Relaxed point defects in VMg2Cu3O6 (C2/m)

Each is one defect in a periodic cell, named by the atoms that it adds and removes. Nearby atoms may have rearranged, and its site needn't be the most stable one. Unless it was free, the lattice is the bulk crystal's, which may come from another functional.

O in place of one Mg atom (Cu24Mg15O49V8, charge -2, atomic moments summing to 1.9 μB), relaxed in r2SCAN+rVV10:
96
Lattice="-10.304 0 0.0044 1.7194 8.9143 -5.6719 1.7194 -8.9143 -5.6719" pbc="T T T"
O -2.52 -1.391 -10.301
O 2.64 -1.443 -10.324
O -0.114 0.006 -10.295
O -2.504 1.39 -10.285
O -5.244 -0.009 -10.247
O 2.642 1.282 -10.237
Cu -2.543 -4.495 -8.477
Cu -7.681 -4.334 -8.524
Cu -0.007 -2.965 -8.489
Cu -7.688 -1.5 -8.509
Cu -2.554 -1.421 -8.49
Cu -0.006 -0.03 -8.483
Cu -7.728 1.475 -8.451
Cu -2.573 1.457 -8.476
Cu -5.183 3.002 -8.454
Cu -0.01 3.028 -8.473
Cu 2.56 4.404 -8.458
Cu -5.212 -3.005 -8.45
Cu -5.157 -0.024 -8.443
O -0.279 -5.827 -6.726
O -2.483 -4.431 -6.671
O -7.457 -4.255 -6.717
O -0.015 -3.069 -6.675
O -7.796 -1.383 -6.693
O -2.639 -1.347 -6.68
O 0.11 -0.027 -6.673
O -2.638 1.393 -6.666
O -0.054 3.059 -6.663
O -2.481 4.491 -6.697
O -0.102 5.851 -6.727
O -5.219 -5.872 -6.649
O -5.162 -3.026 -6.642
O -5.042 0.002 -6.636
O -7.773 1.394 -6.646
O -5.236 3.064 -6.646
O -7.601 4.433 -6.648
O -5.224 5.839 -6.642
V -3.431 -8.884 -5.652
V -0.765 -4.511 -5.667
Mg -3.43 -2.987 -5.658
V -8.572 -0.044 -5.664
Mg -0.859 1.483 -5.652
Mg -3.453 2.981 -5.699
V -0.861 4.47 -5.675
Mg 1.707 5.964 -5.708
V -8.589 -8.805 -5.624
Mg -6.034 -7.415 -5.59
Mg -0.828 -7.408 -5.614
Mg -3.427 -5.894 -5.629
V -6.095 -4.519 -5.636
Mg -8.581 -3.027 -5.595
Mg -6 -1.517 -5.638
Mg -0.857 -1.509 -5.641
V -3.431 -0.014 -5.632
Mg -6.011 1.485 -5.618
Mg -8.593 2.96 -5.613
V -6.022 4.476 -5.608
Mg -3.434 5.953 -5.635
Mg -6.031 7.445 -5.634
Mg -0.841 7.44 -5.643
O -1.692 -3.037 -4.666
O 0.929 1.334 -4.672
O -1.713 3.099 -4.699
O 0.739 4.519 -4.697
O -1.667 -5.865 -4.607
O -6.726 -5.787 -4.562
O -4.401 -4.422 -4.636
O 0.63 -4.411 -4.565
O -6.826 -3.041 -4.586
O -4.214 -1.354 -4.601
O 0.935 -1.397 -4.615
O -6.982 -0.023 -4.619
O -1.824 0.005 -4.617
O -4.223 1.412 -4.621
O -6.815 3.06 -4.591
O -4.403 4.45 -4.62
O -6.806 5.818 -4.59
O -1.655 5.847 -4.628
Cu -1.773 -3 -2.863
Cu -1.806 3.039 -2.864
Cu -4.32 -4.391 -2.833
Cu -6.818 -2.997 -2.778
Cu -4.287 -1.475 -2.793
Cu -9.446 -1.402 -2.791
Cu -1.71 -0.068 -2.805
Cu -6.884 -0.016 -2.801
Cu -9.385 1.276 -2.828
Cu -4.276 1.494 -2.807
Cu -6.799 3.003 -2.781
O 0.053 2.919 -2.716
O -9.487 -1.445 -0.984
O -4.351 -1.383 -0.981
O -6.742 0.01 -0.987
O -1.603 0.022 -0.992
O -9.396 1.159 -1.015
O -4.359 1.388 -0.995

O in place of one Mg atom (Cu24Mg15O49V8, charge -1, atomic moments summing to 1 μB), loosely relaxed in r2SCAN+rVV10:
96
Lattice="-10.304 0 0.0044 1.7194 8.9143 -5.6719 1.7194 -8.9143 -5.6719" pbc="T T T"
O -2.526 -1.384 -10.304
O 2.635 -1.438 -10.331
O -5.259 -0.004 -10.256
O -0.121 0.012 -10.299
O -2.515 1.389 -10.288
O 2.632 1.28 -10.224
Cu -2.544 -4.483 -8.472
Cu -7.666 -4.308 -8.519
Cu -5.2 -3.017 -8.452
Cu -0.019 -2.962 -8.488
Cu -7.691 -1.502 -8.516
Cu -2.556 -1.424 -8.493
Cu -5.157 -0.022 -8.45
Cu -0.015 -0.018 -8.488
Cu -2.586 1.464 -8.476
Cu -5.178 2.996 -8.451
Cu 0.005 3.032 -8.47
Cu 2.55 1.51 -8.446
Cu 2.551 4.401 -8.449
O -0.236 -5.823 -6.725
O -2.473 -4.438 -6.668
O -7.467 -4.258 -6.72
O -0.016 -3.072 -6.674
O -7.793 -1.391 -6.7
O -2.64 -1.347 -6.684
O 0.113 -0.026 -6.679
O -2.639 1.396 -6.665
O -0.05 3.07 -6.654
O -2.478 4.484 -6.69
O -0.105 5.846 -6.729
O -5.226 -5.863 -6.65
O -5.16 -3.029 -6.648
O -5.044 0.004 -6.642
O -7.79 1.402 -6.634
O -5.231 3.064 -6.644
O -7.604 4.425 -6.641
O -5.226 5.835 -6.647
V -0.762 -4.513 -5.662
Mg -3.427 -2.99 -5.656
V -8.568 -0.052 -5.696
Mg -3.453 2.975 -5.673
V -0.872 4.485 -5.694
Mg 1.713 5.965 -5.707
V -3.443 -8.88 -5.649
V 1.7 -8.81 -5.607
Mg -6.048 -7.412 -5.611
Mg -0.832 -7.405 -5.625
Mg -3.428 -5.895 -5.629
V -6.094 -4.521 -5.626
Mg -8.584 -3.032 -5.592
Mg -5.994 -1.52 -5.637
Mg -0.857 -1.509 -5.638
V -3.429 -0.018 -5.644
Mg -6.012 1.484 -5.613
Mg -0.861 1.483 -5.65
Mg -8.604 2.964 -5.569
V -6.022 4.471 -5.613
Mg -3.443 5.957 -5.633
Mg -6.036 7.445 -5.646
Mg -0.852 7.445 -5.648
O -1.688 -3.039 -4.664
O 0.914 1.318 -4.653
O -1.698 3.097 -4.684
O 0.74 4.541 -4.678
O -1.661 -5.861 -4.608
O -6.729 -5.79 -4.561
O -4.406 -4.424 -4.632
O 0.625 -4.407 -4.555
O -6.825 -3.048 -4.59
O -4.213 -1.355 -4.603
O 0.938 -1.395 -4.62
O -6.992 -0.026 -4.626
O -1.831 0.002 -4.618
O -4.226 1.404 -4.617
O -6.808 3.063 -4.584
O -4.403 4.455 -4.614
O -6.806 5.825 -4.593
O -1.654 5.842 -4.625
Cu -1.741 -2.999 -2.863
Cu -1.706 3.038 -2.853
Cu -4.329 -4.407 -2.828
Cu -6.814 -3.002 -2.782
Cu -4.288 -1.461 -2.794
Cu 0.85 -1.392 -2.803
Cu -1.726 -0.077 -2.806
Cu -6.886 -0.009 -2.812
Cu -9.428 1.214 -2.828
Cu -4.296 1.468 -2.807
O 0.17 2.912 -2.75
Cu -6.766 3.011 -2.776
O -9.492 -1.444 -0.996
O -4.357 -1.385 -0.983
O -6.746 0.015 -0.998
O -1.603 0.024 -0.995
O -9.425 1.162 -1.026
O -4.362 1.39 -0.996

O in place of one V atom (Cu24Mg16O49V7, charge -1), loosely relaxed in r2SCAN+rVV10:
96
Lattice="-10.304 0 0.0044 1.7194 8.9143 -5.6719 1.7194 -8.9143 -5.6719" pbc="T T T"
V -1.759 0.014 -11.325
O 3.241 -0.342 -11.081
O 2.662 -1.366 -10.356
O -2.543 -1.407 -10.304
O -0.152 -0.034 -10.323
O -2.562 1.378 -10.301
O -5.141 -0.06 -10.208
O 2.48 1.61 -10.182
Cu -5.155 -3.046 -8.478
Cu 0.023 -2.992 -8.512
Cu -2.629 -1.434 -8.497
Cu -7.645 -1.22 -8.513
Cu -5.078 -0.027 -8.459
Cu -0.009 -0.042 -8.523
Cu -2.675 1.428 -8.495
Cu 2.474 1.661 -8.451
Cu -5.149 3.021 -8.475
Cu 0.068 3.016 -8.501
Cu -7.696 4.379 -8.515
O -5.201 -5.821 -6.659
O -0.103 -5.81 -6.717
O -2.471 -4.464 -6.677
O -7.59 -4.418 -6.683
O -0.056 -3.064 -6.707
O -5.207 -3.05 -6.664
O -7.776 -1.358 -6.704
O -2.651 -1.38 -6.684
O 0.123 0.004 -6.72
O -7.766 1.398 -6.663
O -2.646 1.388 -6.681
O -5.191 3.037 -6.66
O -0.033 3.074 -6.691
O -7.57 4.379 -6.695
O -2.445 4.466 -6.674
O -5.192 5.793 -6.669
O -0.058 5.832 -6.716
O -5.025 0 -6.645
Mg 1.747 5.915 -5.768
Mg -0.895 7.443 -5.764
Mg -6.126 -7.482 -5.681
Mg -0.837 -7.457 -5.659
Mg 1.705 -6.014 -5.684
V -6.036 -4.493 -5.672
V -0.846 -4.475 -5.68
Mg -8.579 -2.962 -5.68
Mg -3.439 -2.981 -5.662
Mg -6.012 -1.492 -5.653
Mg -0.859 -1.49 -5.704
V 1.717 0.021 -5.665
Mg -0.857 1.485 -5.718
Mg -3.423 2.967 -5.663
V -0.848 4.461 -5.663
Mg -6.061 7.43 -5.674
Mg -3.454 -5.935 -5.616
V -3.428 -0.011 -5.61
Mg -5.996 1.48 -5.641
Mg -8.571 2.968 -5.632
V -6 4.456 -5.646
Mg -3.436 5.938 -5.622
O 0.734 -4.442 -4.662
O -1.656 -3.051 -4.668
O 0.912 -1.379 -4.697
O -1.803 0.006 -4.658
O 0.904 1.375 -4.67
O -1.629 3.068 -4.659
O 0.764 4.486 -4.655
O -6.803 -5.805 -4.61
O -1.672 -5.827 -4.638
O -4.412 -4.435 -4.621
O -6.824 -3.042 -4.63
O -4.218 -1.379 -4.614
O -6.997 -0.001 -4.637
O -4.207 1.384 -4.606
O -6.797 3.043 -4.618
O -4.39 4.433 -4.625
O -6.818 5.784 -4.621
O -1.616 5.868 -4.649
Cu -1.711 -3.027 -2.858
Cu 0.863 -1.486 -2.895
Cu 0.854 1.575 -2.87
Cu -4.316 -4.383 -2.813
Cu -6.861 -3.022 -2.813
Cu -4.372 -1.492 -2.812
Cu -6.886 -0.002 -2.826
Cu -1.588 0.027 -2.849
Cu -4.326 1.474 -2.796
Cu -6.877 2.988 -2.803
Cu -1.645 2.979 -2.845
Cu -9.419 4.4 -2.83
Cu -4.304 4.39 -2.813
O -9.34 -1.689 -1.175
O -1.838 -0.001 -1.116
O -9.405 1.63 -1.134
O -4.422 -1.411 -1.006
O -6.747 -0.01 -1.02
O -4.391 1.398 -0.984

O in place of one V atom (Cu24Mg16O49V7, charge -3), loosely relaxed in r2SCAN+rVV10:
96
Lattice="-10.304 0 0.0044 1.7194 8.9143 -5.6719 1.7194 -8.9143 -5.6719" pbc="T T T"
V -1.742 0.008 -11.294
O 2.572 -1.527 -10.339
O -2.466 -1.415 -10.345
O -0.103 0.002 -10.325
O -2.492 1.399 -10.321
O -4.995 -0.048 -10.201
O 2.377 1.86 -10.078
Cu -7.604 -1.31 -8.581
Cu -5.144 -3.027 -8.497
Cu -0.071 -3.019 -8.542
Cu -2.624 -1.457 -8.53
Cu -5.121 -0.008 -8.462
Cu 0.013 0.034 -8.522
Cu -2.617 1.443 -8.502
Cu -5.186 2.933 -8.467
Cu 0.037 3.006 -8.5
Cu -2.565 4.423 -8.519
Cu -7.76 1.612 -8.383
O -7.755 -1.361 -6.753
O -5.267 -5.881 -6.665
O -0.119 -5.786 -6.702
O -7.633 -4.478 -6.695
O -2.501 -4.427 -6.711
O -5.235 -3.073 -6.682
O -0.084 -3.027 -6.738
O -2.665 -1.372 -6.711
O 0.123 0.03 -6.718
O -2.628 1.384 -6.68
O -0.017 3.047 -6.68
O -7.568 4.363 -6.687
O -2.427 4.425 -6.71
O -5.145 5.78 -6.695
O -0.065 5.823 -6.732
O -5.02 0.01 -6.645
O -7.735 1.387 -6.604
O -5.177 3.002 -6.647
Mg 1.706 -2.953 -5.778
Mg -3.462 -5.928 -5.721
Mg -3.457 -2.972 -5.694
Mg -6.014 -1.499 -5.668
Mg -0.871 -1.472 -5.737
V 1.727 -0.01 -5.714
Mg -0.845 1.488 -5.663
V -5.996 4.461 -5.718
V -0.812 4.468 -5.693
Mg -3.395 5.924 -5.699
Mg -8.541 5.998 -5.714
Mg -6.062 7.441 -5.671
Mg -6.125 -7.504 -5.641
Mg -0.851 -7.378 -5.563
Mg 1.665 -5.974 -5.635
V -6.054 -4.487 -5.642
V -0.873 -4.44 -5.637
V -3.44 -0.003 -5.645
Mg -5.989 1.476 -5.577
Mg -8.558 2.953 -5.594
Mg -3.407 2.969 -5.649
Mg -0.832 7.439 -5.639
O -4.431 -4.454 -4.657
O 0.699 -4.345 -4.676
O -6.853 -3.062 -4.668
O -1.691 -3.003 -4.687
O 0.915 -1.381 -4.74
O -1.802 -0.017 -4.664
O -1.629 3.06 -4.655
O -4.357 4.447 -4.658
O 0.768 4.465 -4.663
O -1.641 5.813 -4.669
O -6.82 -5.814 -4.607
O -1.745 -5.742 -4.642
O -4.235 -1.402 -4.636
O -6.981 -0.043 -4.632
O -4.192 1.376 -4.6
O 0.916 1.365 -4.638
O -6.782 3.043 -4.603
O -6.758 5.77 -4.632
Cu -9.375 -1.636 -2.957
Cu 0.864 -4.475 -2.85
Cu -1.701 -2.943 -2.868
Cu -1.567 -0.065 -2.858
Cu -6.947 -2.99 -2.842
Cu -4.253 -1.44 -2.821
Cu -6.865 -0.06 -2.827
Cu 0.83 1.438 -2.83
Cu -4.23 1.457 -2.79
Cu -6.873 3.001 -2.801
Cu -1.737 3.048 -2.84
Cu -9.435 4.422 -2.842
Cu -4.287 4.479 -2.85
O -9.226 -1.814 -1.253
O -9.544 1.496 -1.057
O -4.293 -1.394 -1.013
O -6.689 0.002 -1.032
O -1.607 0.095 -1.022
O -4.308 1.407 -0.987
O -0.349 0.036 -0.322

O in place of one V atom (Cu24Mg16O49V7, charge -5), loosely relaxed in r2SCAN+rVV10:
96
Lattice="-10.304 0 0.0044 1.7194 8.9143 -5.6719 1.7194 -8.9143 -5.6719" pbc="T T T"
O -2.486 -1.408 -10.349
O -0.112 -0.003 -10.328
O -2.487 1.406 -10.349
O -5.02 -0.001 -10.195
O 2.501 -1.878 -10.074
O 2.494 1.885 -10.069
Cu -7.714 -4.395 -8.506
Cu -5.169 -2.977 -8.474
Cu 0.036 -3.012 -8.532
Cu -2.651 -1.449 -8.548
Cu -5.16 -0.001 -8.463
Cu 0.035 -0.008 -8.537
Cu -2.657 1.443 -8.549
Cu -5.168 2.974 -8.473
Cu 0.047 3.021 -8.532
Cu -7.716 4.396 -8.506
Cu -7.67 -1.631 -8.38
Cu -7.671 1.633 -8.375
O -5.179 -5.802 -6.666
O -0.071 -5.811 -6.718
O -7.586 -4.393 -6.672
O -2.459 -4.431 -6.705
O -5.193 -3.018 -6.651
O -0.013 -3.042 -6.724
O -2.656 -1.401 -6.736
O -5.033 0 -6.651
O 0.167 0 -6.744
O -2.656 1.401 -6.737
O -0.009 3.044 -6.723
O -7.583 4.391 -6.673
O -2.455 4.43 -6.704
O -5.177 5.8 -6.667
O -0.068 5.812 -6.717
O -7.727 -1.369 -6.607
O -7.727 1.367 -6.604
O -5.191 3.016 -6.649
Mg -0.843 -1.495 -5.772
Mg -0.843 1.495 -5.776
Mg -8.558 -5.995 -5.686
Mg -3.419 -5.921 -5.67
V -6.009 -4.473 -5.687
V -0.819 -4.467 -5.659
Mg -3.416 -2.972 -5.676
Mg -8.564 -2.942 -5.651
V -3.435 0 -5.698
Mg -3.413 2.971 -5.675
V -6.008 4.472 -5.69
V -0.818 4.468 -5.657
Mg -3.417 5.92 -5.672
Mg -8.555 5.992 -5.686
Mg -6.089 -7.481 -5.648
Mg -0.731 -7.458 -5.577
Mg -5.985 -1.486 -5.59
V -8.58 0 -5.64
Mg -5.984 1.484 -5.588
Mg -8.563 2.942 -5.647
Mg -6.088 7.479 -5.647
Mg -0.725 7.458 -5.579
O -1.754 0.001 -4.823
O -1.67 -5.794 -4.67
O 0.734 -4.373 -4.667
O -1.647 -3.021 -4.688
O 0.893 -1.373 -4.674
O 0.893 1.371 -4.674
O -1.644 3.021 -4.688
O 0.737 4.375 -4.665
O -1.668 5.796 -4.669
O -6.759 -5.77 -4.606
O -4.366 -4.429 -4.644
O -6.803 -3.041 -4.614
O -4.182 -1.378 -4.625
O -6.952 -0.001 -4.599
O -4.181 1.377 -4.623
O -6.801 3.039 -4.614
O -4.363 4.427 -4.646
O -6.757 5.768 -4.606
Cu -1.713 0.006 -3.046
Cu -1.683 -2.984 -2.86
Cu 0.868 -1.561 -2.879
Cu 0.858 1.556 -2.879
Cu -1.682 2.973 -2.861
Cu -4.263 -4.457 -2.839
Cu -6.88 -3.003 -2.806
Cu -4.23 -1.471 -2.808
Cu -6.885 0 -2.801
Cu -4.232 1.472 -2.807
Cu -6.871 3.005 -2.805
Cu -4.265 4.457 -2.84
O -2.163 -0.002 -1.349
O -9.306 -1.724 -1.162
O -9.309 1.722 -1.161
O -4.363 -1.425 -1.002
O -6.72 0 -1.014
O -4.362 1.426 -1
O -1.05 0.009 -0.373
V -5.147 -0.001 -0.02

O in place of one V atom (Cu24Mg16O49V7, charge -2, atomic moments summing to 2.8 μB), loosely relaxed in r2SCAN+rVV10:
96
Lattice="-10.304 0 0.0044 1.7194 8.9143 -5.6719 1.7194 -8.9143 -5.6719" pbc="T T T"
V -1.742 -0.001 -11.301
O -2.477 -1.408 -10.335
O -0.106 0 -10.318
O -2.477 1.406 -10.333
O 2.472 -1.714 -10.187
O -5.01 -0.004 -10.202
O 2.464 1.712 -10.192
Cu -2.563 -4.425 -8.518
Cu -5.16 -3.003 -8.478
Cu -0.06 -3.038 -8.52
Cu -2.594 -1.469 -8.521
Cu -7.636 -1.43 -8.481
Cu -5.161 -0.008 -8.467
Cu 0.007 0.009 -8.515
Cu -7.689 1.475 -8.474
Cu -2.597 1.464 -8.52
Cu -5.163 2.997 -8.478
Cu -0.022 3.018 -8.517
Cu -2.561 4.424 -8.517
O -5.207 -5.83 -6.678
O -0.091 -5.804 -6.712
O -7.592 -4.417 -6.691
O -2.46 -4.427 -6.708
O -5.204 -3.04 -6.663
O -0.05 -3.039 -6.71
O -7.743 -1.372 -6.677
O -2.65 -1.38 -6.706
O -5.032 0 -6.654
O 0.135 0.002 -6.714
O -7.749 1.377 -6.669
O -2.648 1.38 -6.704
O -5.202 3.038 -6.662
O -0.046 3.041 -6.707
O -7.59 4.412 -6.693
O -2.455 4.426 -6.708
O -5.204 5.828 -6.681
O -0.087 5.808 -6.709
Mg 1.716 -5.973 -5.672
Mg -3.43 -5.926 -5.709
V -6.02 -4.473 -5.669
V -0.846 -4.453 -5.663
Mg -3.431 -2.97 -5.669
Mg 1.727 -2.953 -5.697
Mg -0.86 -1.482 -5.706
V -3.443 0 -5.67
V 1.723 -0.001 -5.694
Mg -0.86 1.483 -5.702
Mg -8.574 2.954 -5.679
Mg -3.43 2.969 -5.666
V -6.019 4.472 -5.677
V -0.843 4.452 -5.668
Mg -3.428 5.925 -5.711
Mg -8.581 5.971 -5.673
Mg -6.08 -7.471 -5.643
Mg -0.859 -7.403 -5.603
Mg -5.998 -1.488 -5.621
Mg -5.999 1.487 -5.622
Mg -0.856 7.406 -5.598
Mg -6.08 7.467 -5.648
O -1.693 -5.778 -4.652
O -4.395 -4.449 -4.654
O 0.733 -4.402 -4.668
O -1.657 -3.031 -4.665
O 0.916 -1.376 -4.688
O -1.804 -0.001 -4.685
O 0.914 1.375 -4.684
O -1.656 3.033 -4.665
O -4.394 4.449 -4.656
O 0.735 4.405 -4.663
O -1.69 5.779 -4.653
O -6.785 -5.784 -4.611
O -6.818 -3.051 -4.635
O -4.209 -1.384 -4.624
O -6.988 -0.001 -4.629
O -4.21 1.381 -4.624
O -6.813 3.049 -4.631
O -6.784 5.781 -4.613
Cu -9.382 -1.583 -2.893
Cu -1.644 -0.004 -2.883
Cu -9.384 1.578 -2.888
Cu -9.43 -4.439 -2.843
Cu -6.906 -2.995 -2.823
Cu -1.719 -2.994 -2.847
Cu -4.24 -1.435 -2.813
Cu -6.861 -0.004 -2.826
Cu -4.246 1.438 -2.813
Cu -6.893 3 -2.82
Cu -1.722 3 -2.849
Cu -9.431 4.416 -2.838
O -9.351 -1.693 -1.158
O -9.353 1.689 -1.153
O -4.309 -1.399 -1.006
O -6.692 0 -1.03
O -1.685 0.001 -1.048
O -4.312 1.4 -1.006
O -0.417 0.004 -0.394

O in place of one V atom (Cu24Mg16O49V7, charge -4, atomic moments summing to 0.9 μB), loosely relaxed in r2SCAN+rVV10:
96
Lattice="-10.304 0 0.0044 1.7194 8.9143 -5.6719 1.7194 -8.9143 -5.6719" pbc="T T T"
V -1.735 0.001 -11.322
O -2.49 -1.408 -10.341
O -0.108 -0.001 -10.317
O -2.49 1.407 -10.341
O -5.017 0 -10.196
O 2.467 -1.876 -10.118
O 2.468 1.875 -10.117
Cu -5.166 -2.98 -8.481
Cu -0.003 -3.032 -8.528
Cu -2.649 -1.45 -8.532
Cu -5.142 0 -8.46
Cu 0.022 -0.002 -8.524
Cu -2.649 1.449 -8.532
Cu -5.165 2.981 -8.481
Cu -0.003 3.033 -8.528
Cu -7.664 -1.553 -8.427
Cu -7.663 1.55 -8.427
O -5.188 -5.809 -6.677
O -0.088 -5.807 -6.718
O -7.582 -4.389 -6.693
O -2.456 -4.424 -6.711
O -5.191 -3.021 -6.659
O -0.028 -3.039 -6.72
O -2.652 -1.389 -6.717
O 0.155 0 -6.73
O -2.653 1.389 -6.716
O -5.191 3.02 -6.659
O -0.027 3.039 -6.72
O -7.582 4.389 -6.693
O -2.456 4.424 -6.71
O -5.188 5.809 -6.677
O -0.087 5.807 -6.718
O -7.727 -1.363 -6.642
O -5.014 0 -6.645
O -7.726 1.363 -6.641
Mg -0.85 -1.487 -5.75
Mg -0.85 1.487 -5.751
Mg -6.106 -7.477 -5.66
Mg -8.567 -5.97 -5.702
Mg -3.423 -5.922 -5.693
V -6.013 -4.473 -5.69
V -0.828 -4.458 -5.659
Mg -3.42 -2.97 -5.675
Mg -8.561 -2.938 -5.676
V -8.576 0 -5.656
V -3.432 -0.001 -5.663
Mg -8.561 2.938 -5.676
Mg -3.42 2.969 -5.674
V -6.013 4.473 -5.69
V -0.828 4.457 -5.659
Mg -3.424 5.921 -5.693
Mg -8.567 5.97 -5.704
Mg -6.105 7.477 -5.66
Mg -0.802 -7.426 -5.571
Mg -5.987 -1.485 -5.606
Mg -5.987 1.485 -5.604
Mg -0.802 7.425 -5.573
O -1.765 0 -4.754
O -1.691 -5.773 -4.661
O -4.375 -4.435 -4.655
O 0.738 -4.371 -4.678
O -1.65 -3.02 -4.682
O 0.906 -1.372 -4.686
O 0.906 1.371 -4.686
O -1.65 3.019 -4.682
O -4.375 4.434 -4.654
O 0.738 4.37 -4.678
O -1.691 5.772 -4.661
O -6.766 -5.767 -4.615
O -6.805 -3.04 -4.628
O -4.188 -1.381 -4.614
O -6.959 -0.001 -4.612
O -4.188 1.38 -4.613
O -6.805 3.039 -4.627
O -6.766 5.766 -4.614
Cu -1.549 0 -2.967
Cu -9.422 -4.454 -2.85
Cu -1.698 -2.981 -2.858
Cu 0.867 -1.565 -2.891
Cu 0.865 1.566 -2.89
Cu -1.697 2.978 -2.858
Cu -4.27 -4.46 -2.847
Cu -6.883 -2.996 -2.818
Cu -4.237 -1.466 -2.8
Cu -6.879 -0.002 -2.813
Cu -4.236 1.467 -2.8
Cu -6.882 2.997 -2.817
Cu -9.422 4.454 -2.85
Cu -4.271 4.46 -2.847
O -9.339 -1.713 -1.165
O -1.923 0 -1.214
O -9.34 1.714 -1.165
O -4.324 -1.412 -0.993
O -6.703 0 -1.024
O -4.324 1.412 -0.994
O -0.896 0.001 -0.197

Cu in place of one O atom (Cu25Mg16O47V8, charge +1), relaxed in r2SCAN+rVV10:
96
Lattice="-10.304 0 0.0044 1.7194 8.9143 -5.6719 1.7194 -8.9143 -5.6719" pbc="T T T"
O -2.448 -1.336 -10.396
O -0.089 -0.006 -10.357
O 2.667 -1.388 -10.309
O -5.264 -0.001 -10.323
O 2.645 1.382 -10.321
Cu -1.358 1.302 -9.507
Cu -2.482 -1.216 -8.572
Cu -7.705 -4.449 -8.507
Cu -2.551 -4.429 -8.522
Cu -5.23 -2.999 -8.496
Cu 0.069 -3.009 -8.53
Cu -7.684 -1.465 -8.49
Cu 0.179 -0.271 -8.517
Cu -5.177 0.001 -8.508
Cu -7.706 1.453 -8.499
Cu -5.244 3.098 -8.488
Cu 0.071 3.101 -8.529
Cu -2.542 4.179 -8.534
Cu -3.27 1.665 -8.429
O -0.065 -5.838 -6.706
O -7.59 -4.447 -6.693
O -2.428 -4.384 -6.724
O -5.225 -3.075 -6.69
O -0.032 -3.068 -6.715
O -7.751 -1.384 -6.674
O -2.606 -1.347 -6.75
O -5.045 0.015 -6.697
O 0.159 -0.031 -6.706
O -7.769 1.388 -6.681
O -5.212 3.078 -6.668
O -0.018 3.057 -6.718
O -2.432 4.398 -6.71
O -7.587 4.455 -6.691
O -0.03 5.832 -6.704
O -5.201 5.873 -6.66
O -5.211 -5.904 -6.632
O -2.653 1.414 -6.641
Mg -3.412 -5.823 -5.805
Mg -0.83 -7.422 -5.701
Mg 1.707 -5.922 -5.692
V -0.828 -4.408 -5.701
Mg -8.564 -2.96 -5.674
Mg -3.425 -2.927 -5.706
Mg -0.84 -1.472 -5.664
V -8.566 0.005 -5.665
V -3.398 0.027 -5.745
Mg -0.84 1.471 -5.701
Mg -8.577 2.969 -5.652
V -0.844 4.427 -5.717
Mg -8.575 5.936 -5.66
Mg -3.418 5.868 -5.671
Mg -6.095 -7.388 -5.635
V -6.009 -4.406 -5.606
Mg -5.988 -1.462 -5.644
Mg -6 1.488 -5.635
Mg -3.435 2.963 -5.579
V -6.028 4.451 -5.648
Mg -6.023 7.425 -5.632
Mg -0.794 7.389 -5.639
O -1.679 -5.871 -4.686
O -4.399 -4.442 -4.672
O 0.729 -4.446 -4.651
O -1.645 -3.071 -4.661
O -4.212 -1.387 -4.685
O -1.821 -0.006 -4.663
O 0.926 1.375 -4.658
O -1.61 3.063 -4.651
O 0.747 4.453 -4.653
O -1.653 5.832 -4.672
O -6.858 -5.815 -4.632
O -6.802 -3.063 -4.608
O 0.936 -1.397 -4.646
O -6.99 0.002 -4.614
O -4.252 1.381 -4.62
O -6.807 3.092 -4.605
O -4.404 4.461 -4.645
O -6.803 5.843 -4.627
Cu -4.197 -1.416 -2.889
Cu -1.714 -0.034 -2.852
Cu 0.858 -4.447 -2.837
Cu -6.944 -3.005 -2.8
Cu -1.692 -2.987 -2.845
Cu -9.426 -1.455 -2.829
Cu -6.876 0.095 -2.799
Cu -4.382 1.355 -2.815
Cu 0.842 1.458 -2.846
Cu -6.924 2.989 -2.787
Cu -1.648 3.005 -2.842
O -4.251 -1.503 -1.081
O -9.495 -1.386 -1.015
O -1.602 -0.021 -1.034
O -6.775 0.075 -0.96
O -9.536 1.389 -1.028
O -4.402 1.391 -0.977
V -5.12 -0.17 -0.273
V -0.012 0.006 -0.022
